Relaxed point defects in BeCdGe2As4 (I-4)

Each is one defect in a periodic cell, named by the atoms that it adds and removes. Nearby atoms may have rearranged, and its site needn't be the most stable one. Unless it was free, the lattice is the bulk crystal's, which may come from another functional.

One interstitial As atom (As25Be6Cd6Ge12, charge -3), loosely relaxed in r2SCAN:
49
Lattice="2.8302 -8.4907 -5.6013 2.8302 8.4907 -5.6013 8.4907 -2.8302 5.6013" pbc="T T T"
Be 5.667 0.016 -11.101
Ge 8.387 0.03 -8.309
Cd 5.699 2.826 -8.297
Cd 5.668 -2.789 -8.177
As 7.322 -4.278 -6.871
As 9.803 -1.393 -6.909
As 4.069 4.304 -6.912
As 4.074 -1.316 -6.789
As 7.142 1.364 -6.728
Be 8.696 -2.942 -5.687
Be 2.887 -2.832 -5.581
Be 8.419 2.847 -5.566
Ge 5.724 -5.63 -5.511
Ge 5.577 0.002 -5.24
As 3.81 1.724 -4.554
As 7.236 -1.853 -4.483
As 9.962 1.636 -4.353
As 6.947 4.104 -4.368
As 7.065 -7.264 -4.199
As 4.259 -4.08 -4.241
As 9.881 -3.957 -4.166
As 12.736 -1.51 -4.25
As 4.194 7.176 -4.247
Cd 8.583 -0.13 -3.163
Ge 5.323 2.828 -3.097
Ge 5.771 -2.785 -2.808
Cd 2.797 0.107 -2.803
Cd 8.435 5.522 -2.768
Cd 8.466 -5.618 -2.729
Ge 11.288 -2.713 -2.666
As 6.413 0.89 -2.216
As 10.13 -7.043 -1.314
As 9.882 -1.302 -1.313
As 4.512 -1.223 -1.342
As 6.878 -4.251 -1.21
As 10.078 4.283 -1.193
As 1.288 1.411 -1.148
Be 11.111 0.158 -0.199
Ge 2.83 -2.731 -0.075
As 6.665 2.036 -0.142
Ge 8.543 -8.449 -0.027
Ge 8.502 -2.849 0.021
Be 5.834 -0.02 0.149
Ge 8.784 2.985 0.508
As 9.967 -4.39 1.288
As 7.124 -1.391 1.382
As 10.139 1.173 1.451
Ge 8.494 -5.568 2.829
Ge 8.571 -0.052 2.852

One interstitial As atom (As25Be6Cd6Ge12, charge -1), loosely relaxed in r2SCAN:
49
Lattice="2.8302 -8.4907 -5.6013 2.8302 8.4907 -5.6013 8.4907 -2.8302 5.6013" pbc="T T T"
Ge 8.447 0.034 -8.399
Cd 5.585 2.793 -8.406
Cd 5.921 -2.808 -8.049
As 9.744 -1.353 -6.925
As 7.183 1.45 -6.869
As 4.061 4.282 -6.925
As 4.143 -1.373 -6.789
As 7.365 -4.362 -6.647
Be 8.326 -2.529 -5.651
Be 2.88 2.777 -5.675
Ge 5.6 -5.715 -5.566
Be 2.858 -2.824 -5.595
Be 8.478 2.837 -5.591
Be 14.057 -2.959 -5.469
Ge 5.644 0.068 -5.508
As 9.561 -3.849 -4.412
As 7.041 -7.23 -4.315
As 4.217 -4.133 -4.292
As 12.671 -1.621 -4.293
As 9.882 1.544 -4.34
As 4.202 1.568 -4.313
As 7.04 4.123 -4.344
As 7.021 -1.462 -4.246
As 4.209 7.139 -4.242
As 1.993 3.625 -3.852
As 11.84 -5.804 -3.749
Cd 8.512 -5.671 -2.872
Ge 5.654 -2.854 -2.778
Ge 11.265 -2.939 -2.824
Cd 2.794 -0.017 -2.794
Ge 5.623 2.851 -2.818
Ge 11.249 2.866 -2.823
Cd 8.552 0.011 -2.748
As 10.147 -7.061 -1.401
As 6.904 1.43 -1.36
As 9.984 4.358 -1.392
As 6.953 -4.27 -1.291
As 4.395 -1.4 -1.294
As 10.077 -1.442 -1.287
As 1.233 1.215 -1.119
Ge 8.148 3.178 -0.213
Ge 8.537 -8.465 -0.028
Ge 2.8 -2.816 -0.018
Ge 8.479 -2.803 -0.017
Be 5.65 0.053 -0.025
As 7.115 -1.187 1.227
As 9.874 -4.391 1.261
Cd 5.625 -2.712 2.683
Ge 8.62 -0.181 2.879

One interstitial As atom (As25Be6Cd6Ge12, charge +1), loosely relaxed in r2SCAN:
49
Lattice="2.8302 -8.4907 -5.6013 2.8302 8.4907 -5.6013 8.4907 -2.8302 5.6013" pbc="T T T"
Cd 5.76 -2.842 -8.307
Ge 8.382 0.033 -8.345
As 4.156 -1.431 -6.868
As 9.75 -1.35 -6.892
As 7.134 1.462 -6.861
As 3.934 4.137 -6.927
As 7.311 -4.259 -6.813
Be 2.881 -8.361 -5.614
Ge 5.621 -5.548 -5.572
Be 2.874 -2.816 -5.586
Be 8.538 -2.79 -5.581
Ge 5.64 0.028 -5.579
Be 8.436 2.868 -5.612
Ge 5.388 5.533 -5.588
As 12.738 -1.505 -4.353
As 9.947 1.61 -4.421
As 6.991 4.159 -4.374
As 4.241 -4.039 -4.269
As 9.949 -4.04 -4.284
As 7.024 -1.569 -4.343
As 4.263 1.562 -4.261
As 4.166 7.256 -4.312
As 6.918 -7.102 -4.211
Cd 8.822 -0.258 -3.089
Cd 2.805 -5.615 -2.82
Cd 8.504 -5.603 -2.817
Ge 11.411 -2.827 -2.773
Cd 2.757 0.069 -2.828
Ge 5.708 2.862 -2.785
Ge 11.287 2.854 -2.799
Ge 5.63 -2.756 -2.716
As 7.633 1.83 -1.711
As 10.144 4.468 -1.371
As 10.086 -6.989 -1.329
As 6.913 -4.228 -1.28
As 3.996 -1.596 -1.293
As 1.306 1.529 -1.293
As 10.113 -1.482 -1.243
As 6.746 -0.249 -0.858
Ge 8.546 -8.421 -0.077
Ge 8.568 -2.941 0.002
Be 4.825 -0.119 0.031
Be 11.28 -0.036 0.04
Ge 8.69 3.082 0.048
As 9.957 -4.443 1.304
As 7.271 -1.291 1.297
As 10.005 1.377 1.276
Cd 5.555 -2.752 2.726
Ge 8.584 0.152 2.801

One interstitial As atom (As25Be6Cd6Ge12, atomic moments summing to 0.5 μB), loosely relaxed in r2SCAN:
49
Lattice="2.8302 -8.4907 -5.6013 2.8302 8.4907 -5.6013 8.4907 -2.8302 5.6013" pbc="T T T"
Be 5.617 -0.086 -11.057
Ge 8.464 0.029 -8.388
Cd 5.621 2.829 -8.397
Cd 5.788 -2.84 -8.228
As 4.096 -1.39 -6.875
As 9.739 -1.384 -6.911
As 7.196 1.445 -6.879
As 4.08 4.288 -6.902
As 7.274 -4.277 -6.757
Be 2.913 2.746 -5.694
Ge 5.642 -5.685 -5.557
Be 2.834 -2.839 -5.595
Be 8.328 -2.577 -5.626
Ge 5.638 0.043 -5.571
Ge 11.311 -0.017 -5.583
As 9.615 -3.838 -4.382
As 7.063 -7.218 -4.297
As 4.236 -4.114 -4.298
As 12.686 -1.582 -4.274
As 7.016 -1.454 -4.263
As 4.227 1.542 -4.324
As 9.895 1.559 -4.323
As 7.053 4.118 -4.343
As 4.242 7.149 -4.25
As 11.687 -5.985 -3.774
Cd 8.555 -5.687 -2.84
Ge 5.665 -2.838 -2.781
Ge 11.234 -2.84 -2.804
Cd 2.832 -0.022 -2.782
Cd 8.498 0.055 -2.759
Ge 5.617 2.866 -2.821
As 10.052 4.409 -1.396
As 10.08 -7.141 -1.289
As 6.969 -4.268 -1.308
As 4.429 -1.395 -1.272
As 10.032 -1.404 -1.286
As 6.914 1.495 -1.324
As 1.295 1.215 -1.086
Ge 8.201 3.278 -0.263
Be 5.664 -5.65 -0.002
Ge 2.829 -2.81 -0.013
Ge 8.485 -2.822 -0.006
Be 5.681 0.079 0.01
As 7.12 -1.212 1.244
As 9.902 -4.384 1.275
As 10.378 0.704 1.689
Cd 5.616 -2.724 2.686
Ge 8.458 -5.63 2.791
Ge 8.565 -0.253 2.972
